Relaxed structures: Sc2ZnAl3

In Sc2ZnAl3, a fraction x of the Sc atoms was replaced by Hf. Every composition used one cell of 12 atoms with 4 of these sites, and the atoms and the lattice relaxed.

Sc2ZnAl3 (R-3m), relaxed in PBEsol (GPAW):
{"group": "R-3m", "cell": {"a": 5.324, "c": 12.709}, "sites": [["Al", "9d", 0, 0.5, 0.5], ["Sc", "6c", 0, 0, 0.3753], ["Zn", "3a", 0, 0, 0]]}

Sc2ZnAl3 (R-3m), relaxed in LDA (VASP):
{"group": "R-3m", "cell": {"a": 5.274, "c": 12.571}, "sites": [["Al", "9d", 0, 0.5, 0.5], ["Sc", "6c", 0, 0, 0.3753], ["Zn", "3a", 0, 0, 0]]}

HfSc3Zn2Al6 (R3m), relaxed in PBEsol (GPAW):
{"group": "R3m", "cell": {"a": 5.299, "c": 25.352}, "sites": [["Al", "9b", 0.0013, 0.5006, 0.7508], ["Al", "9b", 0.167, 0.3339, 0.5824], ["Hf", "3a", 0, 0, 0.1877], ["Sc", "3a", 0, 0, 0.3123], ["Sc", "3a", 0, 0, 0.6877], ["Sc", "3a", 0, 0, 0.8126], ["Zn", "3a", 0, 0, 0], ["Zn", "3a", 0, 0, 0.5]]}

HfScZnAl3 (R3m), relaxed in r2SCAN (VASP):
{"group": "R3m", "cell": {"a": 5.29, "c": 12.698}, "sites": [["Al", "9b", 0.0009, 0.5004, 0.5001], ["Hf", "3a", 0, 0, 0.6244], ["Sc", "3a", 0, 0, 0.3754], ["Zn", "3a", 0, 0, 0.9999]]}

HfScZnAl3 (R3m), relaxed in PBEsol (GPAW):
{"group": "R3m", "cell": {"a": 5.276, "c": 12.643}, "sites": [["Al", "9b", 0.0007, 0.5004, 0.5001], ["Hf", "3a", 0, 0, 0.6244], ["Sc", "3a", 0, 0, 0.3754], ["Zn", "3a", 0, 0, 0.9999]]}

HfScZnAl3 (R3m), relaxed in LDA (VASP):
{"group": "R3m", "cell": {"a": 5.227, "c": 12.513}, "sites": [["Al", "9b", 0.0007, 0.5004, 0.5001], ["Hf", "3a", 0, 0, 0.6244], ["Sc", "3a", 0, 0, 0.3755], ["Zn", "3a", 0, 0, 0.9999]]}

Hf3ScZn2Al6 (R3m), relaxed in PBEsol (GPAW):
{"group": "R3m", "cell": {"a": 5.259, "c": 25.219}, "sites": [["Al", "9b", 0.0008, 0.5004, 0.7504], ["Al", "9b", 0.1667, 0.3334, 0.5829], ["Hf", "3a", 0, 0, 0.1874], ["Hf", "3a", 0, 0, 0.6882], ["Hf", "3a", 0, 0, 0.8121], ["Sc", "3a", 0, 0, 0.3122], ["Zn", "3a", 0, 0, 0.5], ["Zn", "3a", 0, 0, 0]]}

Hf2ZnAl3 (R-3m), relaxed in r2SCAN (VASP):
{"group": "R-3m", "cell": {"a": 5.252, "c": 12.597}, "sites": [["Al", "9d", 0, 0.5, 0.5], ["Hf", "6c", 0, 0, 0.3757], ["Zn", "3a", 0, 0, 0]]}

Hf2ZnAl3 (R-3m), relaxed in PBEsol (GPAW):
{"group": "R-3m", "cell": {"a": 5.245, "c": 12.564}, "sites": [["Al", "9d", 0, 0.5, 0.5], ["Hf", "6c", 0, 0, 0.3757], ["Zn", "3a", 0, 0, 0]]}

Hf2ZnAl3 (R-3m), relaxed in LDA (VASP):
{"group": "R-3m", "cell": {"a": 5.198, "c": 12.434}, "sites": [["Al", "9d", 0, 0.5, 0.5], ["Hf", "6c", 0, 0, 0.3757], ["Zn", "3a", 0, 0, 0]]}
